Relaxed structures from a DFT study of SiH3 adsorbed on Ni/Si-terminated NiSi(111) precovered with 1.9 (Cp) per nm²

They can include metastable forms and reference structures, such as a clean host or a free molecule. Learned potentials proposed many of the starting structures, and made any amorphous part.

A slab (C15H18Ni56Si65), relaxed in rev-vdW-DF2 with the first 68 atoms held:
154
Lattice="12.7812 0 0 -2.3901 12.0786 0 0 0 25" pbc="T T F"
Si 12.391 1.375 6
Si 5.402 4.395 6
Si 11.195 7.415 6
Si 4.207 10.434 6
Ni 7.761 0.351 6.214
Ni 0.773 3.371 6.214
Ni 6.566 6.391 6.214
Ni -0.422 9.41 6.214
Si 2.795 2.331 6.349
Si 8.588 5.351 6.349
Si 1.6 8.37 6.349
Si 7.393 11.39 6.349
Si 8.068 2.721 6.425
Si 1.08 5.741 6.425
Si 6.873 8.76 6.425
Si -0.115 11.78 6.425
Ni 10.09 1.681 6.56
Ni 3.102 4.701 6.56
Ni 8.895 7.721 6.56
Ni 1.907 10.74 6.56
Si 5.46 0.657 6.774
Si 11.253 3.677 6.774
Si 4.265 6.697 6.774
Si 10.058 9.716 6.774
Ni 4.741 2.824 7.511
Ni 10.534 5.844 7.511
Ni 3.546 8.863 7.511
Ni 9.339 11.883 7.511
Ni 1.213 1.257 7.78
Ni 7.007 4.277 7.78
Ni 0.018 7.296 7.78
Ni 5.811 10.316 7.78
Si 7.483 0.404 8.517
Si 0.494 3.424 8.517
Si 6.288 6.443 8.517
Si -0.701 9.463 8.517
Ni 8.646 2.4 8.731
Ni 1.658 5.42 8.731
Ni 7.451 8.439 8.731
Ni 0.463 11.459 8.731
Si 10.668 1.36 8.866
Si 3.16 1.75 8.942
Si 3.68 4.379 8.866
Si 8.953 4.77 8.942
Si 9.473 7.399 8.866
Si 1.965 7.789 8.942
Si 2.485 10.419 8.866
Si 7.758 10.809 8.942
Ni 5.182 0.71 9.077
Ni 10.975 3.73 9.077
Ni 3.987 6.749 9.077
Ni 9.78 9.769 9.077
Si 6.345 2.706 9.291
Si -0.643 5.725 9.291
Si 5.15 8.745 9.291
Si -1.838 11.765 9.291
Ni -0.167 1.853 10.028
Ni 5.627 4.873 10.028
Ni -1.362 7.892 10.028
Ni 4.432 10.912 10.028
Ni 9.087 0.286 10.296
Ni 2.099 3.305 10.296
Ni 7.892 6.325 10.296
Ni 0.903 9.345 10.296
Si 8.368 2.453 11.033
Si 1.38 5.472 11.033
Si 7.173 8.492 11.033
Si 0.185 11.512 11.033
Ni 9.521 4.465 11.246
Ni 3.734 1.45 11.255
Ni 2.559 7.493 11.264
Ni 8.33 10.514 11.272
Si 5.745 0.39 11.392
Si 11.045 0.771 11.417
Si 11.545 3.414 11.375
Si 4.594 6.424 11.395
Si 9.848 6.809 11.447
Si 10.339 9.434 11.41
Si 2.847 9.856 11.416
Si 4.063 3.788 11.463
Ni 6.086 2.733 11.581
Ni -0.9 5.748 11.569
Ni 4.867 8.769 11.563
Ni -2.102 11.781 11.567
Si 0.277 7.753 11.726
Si 1.463 1.725 11.813
Si 7.232 4.765 11.846
Si 6.058 10.763 11.85
Ni 7.656 0.874 12.608
Ni 0.665 3.912 12.613
Ni 6.525 6.937 12.606
Ni -0.545 9.949 12.599
Ni 9.931 2.333 12.765
Ni 2.968 5.385 12.783
Ni 8.773 8.39 12.814
Ni 1.727 11.397 12.8
Ni 11.597 0.385 13.617
Si 3.444 1.409 13.643
Si 9.242 4.394 13.614
Si 2.172 7.412 13.646
Ni 3.3 9.456 13.609
Ni 4.64 3.443 13.693
Ni 10.46 6.397 13.658
Si 8.025 10.435 13.667
Si 11.814 2.737 13.936
Si 4.879 5.855 13.939
Ni -0.112 7.714 13.875
Si 5.278 8.409 13.936
Si 3.645 11.77 13.926
Ni 1.109 1.742 14.031
Si 6.815 2.519 14.047
Si -1.399 11.593 13.989
Ni 6.907 4.78 14.125
Si -0.176 5.513 14.069
Si 10.651 8.721 14.055
Ni 5.691 10.67 14.098
Si 9.385 0.657 14.185
Si 2.407 3.725 14.198
Si 8.274 6.726 14.227
Si 1.097 9.714 14.239
C 6.22 0.342 15.735
C 7.172 1.57 15.739
C -1.087 10.759 15.724
C 12.02 3.37 15.756
C 0.188 4.604 15.766
H 6.773 4.636 15.806
C 10.768 9.518 15.84
C 8.61 0.98 15.909
C 1.632 4.027 15.93
C 0.348 10.196 15.969
C 0.103 2.218 16.194
H 9.767 9.754 16.234
C 4.677 11.266 16.206
H 5.275 0.495 16.277
C 1.421 2.579 16.289
H 11.084 3.507 16.317
Si 7.496 5.989 16.263
C 5.997 11.618 16.299
H 12.476 1.245 16.471
H 4.261 10.303 16.505
H 1.006 10.919 16.48
H -1.326 11.489 16.521
H 9.242 1.554 16.603
H 6.943 2.252 16.576
H 2.265 4.595 16.628
H -0.047 5.287 16.601
H 2.222 1.934 16.656
C -1.206 8.557 16.663
C 0.087 8.932 16.74
H 6.79 10.977 16.69
H 6.419 6.712 17.008
H 11.162 7.63 17.065
H 8.531 5.456 17.205
H 0.88 8.358 17.224

A slab (C15H18Ni56Si65), relaxed in rev-vdW-DF2 with the first 68 atoms held:
154
Lattice="12.7812 0 0 -2.3901 12.0786 0 0 0 25" pbc="T T F"
Si 12.391 1.375 6
Si 5.402 4.395 6
Si 11.195 7.415 6
Si 4.207 10.434 6
Ni 7.761 0.351 6.214
Ni 0.773 3.371 6.214
Ni 6.566 6.391 6.214
Ni -0.422 9.41 6.214
Si 2.795 2.331 6.349
Si 8.588 5.351 6.349
Si 1.6 8.37 6.349
Si 7.393 11.39 6.349
Si 8.068 2.721 6.425
Si 1.08 5.741 6.425
Si 6.873 8.76 6.425
Si -0.115 11.78 6.425
Ni 10.09 1.681 6.56
Ni 3.102 4.701 6.56
Ni 8.895 7.721 6.56
Ni 1.907 10.74 6.56
Si 5.46 0.657 6.774
Si 11.253 3.677 6.774
Si 4.265 6.697 6.774
Si 10.058 9.716 6.774
Ni 4.741 2.824 7.511
Ni 10.534 5.844 7.511
Ni 3.546 8.863 7.511
Ni 9.339 11.883 7.511
Ni 1.213 1.257 7.78
Ni 7.007 4.277 7.78
Ni 0.018 7.296 7.78
Ni 5.811 10.316 7.78
Si 7.483 0.404 8.517
Si 0.494 3.424 8.517
Si 6.288 6.443 8.517
Si -0.701 9.463 8.517
Ni 8.646 2.4 8.731
Ni 1.658 5.42 8.731
Ni 7.451 8.439 8.731
Ni 0.463 11.459 8.731
Si 10.668 1.36 8.866
Si 3.16 1.75 8.942
Si 3.68 4.379 8.866
Si 8.953 4.77 8.942
Si 9.473 7.399 8.866
Si 1.965 7.789 8.942
Si 2.485 10.419 8.866
Si 7.758 10.809 8.942
Ni 5.182 0.71 9.077
Ni 10.975 3.73 9.077
Ni 3.987 6.749 9.077
Ni 9.78 9.769 9.077
Si 6.345 2.706 9.291
Si -0.643 5.725 9.291
Si 5.15 8.745 9.291
Si -1.838 11.765 9.291
Ni -0.167 1.853 10.028
Ni 5.627 4.873 10.028
Ni -1.362 7.892 10.028
Ni 4.432 10.912 10.028
Ni 9.087 0.286 10.296
Ni 2.099 3.305 10.296
Ni 7.892 6.325 10.296
Ni 0.903 9.345 10.296
Si 8.368 2.453 11.033
Si 1.38 5.472 11.033
Si 7.173 8.492 11.033
Si 0.185 11.512 11.033
Ni 9.526 4.474 11.249
Ni 3.734 1.454 11.265
Ni 2.545 7.49 11.266
Ni 8.331 10.514 11.275
Si 5.734 0.376 11.393
Si 11.035 0.8 11.397
Si 11.554 3.434 11.376
Si 4.058 3.785 11.426
Si 4.551 6.42 11.385
Si 10.367 9.433 11.408
Si 2.863 9.82 11.433
Si 9.857 6.81 11.492
Ni 6.085 2.722 11.566
Ni -0.894 5.77 11.605
Ni 4.89 8.756 11.565
Ni -2.121 11.786 11.556
Si 1.463 1.7 11.849
Si 7.256 4.743 11.819
Si 0.26 7.774 11.754
Si 6.041 10.78 11.815
Ni 7.639 0.887 12.61
Ni 0.676 3.889 12.612
Ni 6.456 6.928 12.612
Ni -0.482 9.946 12.566
Ni 9.933 2.372 12.762
Ni 2.938 5.34 12.777
Ni 8.764 8.42 12.793
Ni 1.757 11.346 12.793
Ni 11.508 0.405 13.583
Ni 4.622 3.369 13.628
Si 9.24 4.438 13.643
Ni 3.426 9.405 13.634
Si 7.988 10.447 13.649
Si 3.427 1.335 13.66
Ni 10.434 6.467 13.732
Si 2.198 7.388 13.664
Si 11.843 2.721 13.918
Si 4.828 5.728 13.934
Ni -0.122 7.744 13.918
Si -1.696 11.404 13.923
Si 3.625 11.765 13.943
Si 6.799 2.51 14.041
Ni 6.908 4.743 14.044
Si 10.696 8.865 14.015
Ni 1.094 1.592 14.095
Si -0.138 5.532 14.092
Si 5.585 8.535 14.05
Ni 5.698 10.771 14.053
Si 9.344 0.728 14.19
Si 2.407 3.648 14.189
Si 8.197 6.753 14.196
Si 1.177 9.651 14.26
C 12.022 3.336 15.739
C 5.025 6.371 15.747
C 6.217 0.346 15.752
C 7.143 1.593 15.751
C 0.205 4.556 15.764
C 5.959 7.616 15.753
C 8.594 1.037 15.926
C 1.639 3.949 15.92
C 7.409 7.056 15.92
C 0.079 2.166 16.191
C 5.902 5.228 16.188
C 4.7 11.293 16.227
H 5.274 0.477 16.3
C 1.404 2.502 16.285
H 11.078 3.487 16.281
C 7.216 5.606 16.283
H 4.087 6.499 16.308
C 6.011 11.673 16.321
H 12.436 1.204 16.482
H 5.504 4.253 16.475
Si 0.756 10.044 16.55
H 4.301 10.321 16.523
H 9.219 1.626 16.614
H 6.898 2.27 16.589
H 2.277 4.504 16.624
H -0.017 5.225 16.614
H 8.036 7.63 16.618
H 5.718 8.289 16.594
H 2.188 1.848 16.672
H 8.024 4.975 16.657
H 6.821 11.045 16.696
H 0.997 11.476 16.942
H -0.638 9.7 16.973
H 1.697 9.21 17.37

A slab (C15H18Ni56Si65), relaxed in rev-vdW-DF2 with the first 68 atoms held:
154
Lattice="12.7812 0 0 -2.3901 12.0786 0 0 0 25" pbc="T T F"
Si 12.391 1.375 6
Si 5.402 4.395 6
Si 11.195 7.415 6
Si 4.207 10.434 6
Ni 7.761 0.351 6.214
Ni 0.773 3.371 6.214
Ni 6.566 6.391 6.214
Ni -0.422 9.41 6.214
Si 2.795 2.331 6.349
Si 8.588 5.351 6.349
Si 1.6 8.37 6.349
Si 7.393 11.39 6.349
Si 8.068 2.721 6.425
Si 1.08 5.741 6.425
Si 6.873 8.76 6.425
Si -0.115 11.78 6.425
Ni 10.09 1.681 6.56
Ni 3.102 4.701 6.56
Ni 8.895 7.721 6.56
Ni 1.907 10.74 6.56
Si 5.46 0.657 6.774
Si 11.253 3.677 6.774
Si 4.265 6.697 6.774
Si 10.058 9.716 6.774
Ni 4.741 2.824 7.511
Ni 10.534 5.844 7.511
Ni 3.546 8.863 7.511
Ni 9.339 11.883 7.511
Ni 1.213 1.257 7.78
Ni 7.007 4.277 7.78
Ni 0.018 7.296 7.78
Ni 5.811 10.316 7.78
Si 7.483 0.404 8.517
Si 0.494 3.424 8.517
Si 6.288 6.443 8.517
Si -0.701 9.463 8.517
Ni 8.646 2.4 8.731
Ni 1.658 5.42 8.731
Ni 7.451 8.439 8.731
Ni 0.463 11.459 8.731
Si 10.668 1.36 8.866
Si 3.16 1.75 8.942
Si 3.68 4.379 8.866
Si 8.953 4.77 8.942
Si 9.473 7.399 8.866
Si 1.965 7.789 8.942
Si 2.485 10.419 8.866
Si 7.758 10.809 8.942
Ni 5.182 0.71 9.077
Ni 10.975 3.73 9.077
Ni 3.987 6.749 9.077
Ni 9.78 9.769 9.077
Si 6.345 2.706 9.291
Si -0.643 5.725 9.291
Si 5.15 8.745 9.291
Si -1.838 11.765 9.291
Ni -0.167 1.853 10.028
Ni 5.627 4.873 10.028
Ni -1.362 7.892 10.028
Ni 4.432 10.912 10.028
Ni 9.087 0.286 10.296
Ni 2.099 3.305 10.296
Ni 7.892 6.325 10.296
Ni 0.903 9.345 10.296
Si 8.368 2.453 11.033
Si 1.38 5.472 11.033
Si 7.173 8.492 11.033
Si 0.185 11.512 11.033
Ni 3.729 1.449 11.252
Ni 9.53 4.471 11.265
Ni 2.556 7.493 11.27
Ni 8.329 10.51 11.268
Si 5.745 0.4 11.391
Si 11.044 0.768 11.418
Si 11.538 3.405 11.383
Si 4.581 6.41 11.412
Si 10.322 9.419 11.422
Si 2.848 9.857 11.412
Si 4.063 3.785 11.492
Si 9.847 6.804 11.457
Ni 6.092 2.745 11.605
Ni -0.902 5.745 11.572
Ni 4.864 8.766 11.557
Ni -2.104 11.774 11.565
Si 0.272 7.751 11.729
Si 1.458 1.724 11.815
Si 7.242 4.755 11.754
Si 6.06 10.757 11.852
Ni 7.655 0.863 12.61
Ni 0.655 3.909 12.613
Ni 6.51 6.928 12.57
Ni -0.552 9.938 12.591
Ni 9.921 2.322 12.773
Ni 2.972 5.394 12.793
Ni 8.755 8.338 12.825
Ni 1.724 11.395 12.796
Ni 11.594 0.363 13.612
Si 3.437 1.41 13.64
Ni 3.295 9.447 13.6
Ni 4.637 3.44 13.731
Si 9.179 4.365 13.662
Ni 10.409 6.375 13.665
Si 2.162 7.405 13.653
Si 8.022 10.4 13.665
Si 11.804 2.718 13.939
Ni 6.862 4.721 13.916
Ni -0.129 7.7 13.875
Si 5.274 8.38 13.918
Si 3.644 11.765 13.922
Ni 1.103 1.736 14.034
Si 4.901 5.842 14.013
Si -1.391 11.586 13.981
Si 6.845 2.509 14.089
Si -0.226 5.497 14.076
Si 10.625 8.698 14.056
Ni 5.681 10.645 14.097
Si 9.385 0.626 14.185
Si 2.399 3.734 14.199
Si 1.094 9.703 14.225
Si 8.166 6.628 14.272
C 6.222 0.314 15.739
C -1.081 10.748 15.713
C 7.187 1.533 15.762
C 12.008 3.345 15.758
C 0.167 4.586 15.769
C 10.773 9.51 15.834
C 8.62 0.924 15.917
C 1.616 4.021 15.928
C 0.355 10.187 15.956
C 0.102 2.195 16.181
H 9.78 9.748 16.24
C 4.668 11.222 16.192
H 5.28 0.468 16.284
C 1.419 2.567 16.274
H 11.074 3.47 16.326
C 5.994 11.557 16.284
H 12.483 1.22 16.462
H 4.243 10.263 16.489
H 1.014 10.91 16.464
H -1.32 11.478 16.508
H 9.258 1.479 16.621
H 2.225 1.929 16.641
H 6.967 2.203 16.61
H 2.244 4.586 16.632
H -0.071 5.265 16.606
Si 7.726 6.95 16.567
C -1.197 8.546 16.651
C 0.097 8.921 16.725
H 6.777 10.903 16.674
H 6.269 6.846 16.901
H 11.173 7.621 17.059
H 8.197 8.29 17.06
H 0.892 8.349 17.208
H 8.455 5.909 17.361

A slab (C15H18Ni56Si65), relaxed in rev-vdW-DF2 with the first 68 atoms held:
154
Lattice="12.7812 0 0 -2.3901 12.0786 0 0 0 25" pbc="T T F"
Si 12.391 1.375 6
Si 5.402 4.395 6
Si 11.195 7.415 6
Si 4.207 10.434 6
Ni 7.761 0.351 6.214
Ni 0.773 3.371 6.214
Ni 6.566 6.391 6.214
Ni -0.422 9.41 6.214
Si 2.795 2.331 6.349
Si 8.588 5.351 6.349
Si 1.6 8.37 6.349
Si 7.393 11.39 6.349
Si 8.068 2.721 6.425
Si 1.08 5.741 6.425
Si 6.873 8.76 6.425
Si -0.115 11.78 6.425
Ni 10.09 1.681 6.56
Ni 3.102 4.701 6.56
Ni 8.895 7.721 6.56
Ni 1.907 10.74 6.56
Si 5.46 0.657 6.774
Si 11.253 3.677 6.774
Si 4.265 6.697 6.774
Si 10.058 9.716 6.774
Ni 4.741 2.824 7.511
Ni 10.534 5.844 7.511
Ni 3.546 8.863 7.511
Ni 9.339 11.883 7.511
Ni 1.213 1.257 7.78
Ni 7.007 4.277 7.78
Ni 0.018 7.296 7.78
Ni 5.811 10.316 7.78
Si 7.483 0.404 8.517
Si 0.494 3.424 8.517
Si 6.288 6.443 8.517
Si -0.701 9.463 8.517
Ni 8.646 2.4 8.731
Ni 1.658 5.42 8.731
Ni 7.451 8.439 8.731
Ni 0.463 11.459 8.731
Si 10.668 1.36 8.866
Si 3.16 1.75 8.942
Si 3.68 4.379 8.866
Si 8.953 4.77 8.942
Si 9.473 7.399 8.866
Si 1.965 7.789 8.942
Si 2.485 10.419 8.866
Si 7.758 10.809 8.942
Ni 5.182 0.71 9.077
Ni 10.975 3.73 9.077
Ni 3.987 6.749 9.077
Ni 9.78 9.769 9.077
Si 6.345 2.706 9.291
Si -0.643 5.725 9.291
Si 5.15 8.745 9.291
Si -1.838 11.765 9.291
Ni -0.167 1.853 10.028
Ni 5.627 4.873 10.028
Ni -1.362 7.892 10.028
Ni 4.432 10.912 10.028
Ni 9.087 0.286 10.296
Ni 2.099 3.305 10.296
Ni 7.892 6.325 10.296
Ni 0.903 9.345 10.296
Si 8.368 2.453 11.033
Si 1.38 5.472 11.033
Si 7.173 8.492 11.033
Si 0.185 11.512 11.033
Ni 3.729 1.449 11.252
Ni 9.529 4.471 11.265
Ni 2.556 7.494 11.27
Ni 8.33 10.511 11.267
Si 5.744 0.399 11.391
Si 11.044 0.768 11.418
Si 11.538 3.406 11.383
Si 4.581 6.41 11.412
Si 10.323 9.42 11.422
Si 2.848 9.858 11.413
Si 4.063 3.786 11.492
Si 9.847 6.804 11.456
Ni 6.092 2.745 11.604
Ni -0.902 5.745 11.572
Ni 4.864 8.766 11.558
Ni -2.103 11.774 11.565
Si 0.272 7.751 11.729
Si 1.458 1.725 11.815
Si 7.242 4.755 11.754
Si 6.06 10.757 11.852
Ni 7.655 0.864 12.61
Ni 0.655 3.909 12.613
Ni 6.51 6.929 12.571
Ni -0.551 9.938 12.591
Ni 9.921 2.323 12.772
Ni 2.972 5.395 12.793
Ni 8.755 8.339 12.823
Ni 1.724 11.395 12.797
Ni 11.596 0.364 13.612
Si 3.437 1.411 13.64
Ni 3.294 9.447 13.6
Ni 4.637 3.441 13.731
Si 9.179 4.367 13.662
Ni 10.409 6.377 13.664
Si 2.161 7.405 13.653
Si 8.022 10.401 13.664
Si 11.804 2.719 13.938
Ni 6.863 4.721 13.917
Ni -0.131 7.701 13.875
Si 5.274 8.381 13.919
Si 3.644 11.765 13.922
Ni 1.104 1.739 14.034
Si 4.901 5.843 14.015
Si -1.387 11.589 13.98
Si 6.844 2.509 14.089
Si -0.227 5.498 14.074
Si 10.624 8.701 14.055
Ni 5.681 10.646 14.097
Si 9.386 0.627 14.184
Si 2.399 3.736 14.198
Si 1.094 9.701 14.227
Si 8.166 6.629 14.272
C 6.223 0.313 15.738
C -1.079 10.75 15.712
C 7.187 1.533 15.761
C 12.009 3.346 15.758
C 0.167 4.588 15.768
C 10.77 9.516 15.832
C 8.62 0.925 15.916
C 1.615 4.024 15.927
C 0.354 10.184 15.957
C 0.104 2.196 16.179
H 9.776 9.758 16.235
C 4.67 11.221 16.189
H 5.281 0.466 16.284
C 1.42 2.569 16.272
H 11.075 3.471 16.326
C 5.996 11.557 16.281
H 12.485 1.221 16.46
H 4.245 10.262 16.487
H 1.014 10.903 16.469
H -1.316 11.482 16.507
H 9.259 1.48 16.62
H 2.227 1.932 16.641
H 6.966 2.203 16.609
H 2.243 4.589 16.631
H -0.072 5.267 16.604
Si 7.735 6.965 16.566
C -1.206 8.549 16.65
C 0.089 8.918 16.725
H 6.779 10.905 16.671
H 6.29 6.804 16.924
H 8.157 8.331 17.03
H 11.158 7.626 17.058
H 0.88 8.342 17.21
H 8.519 5.968 17.367
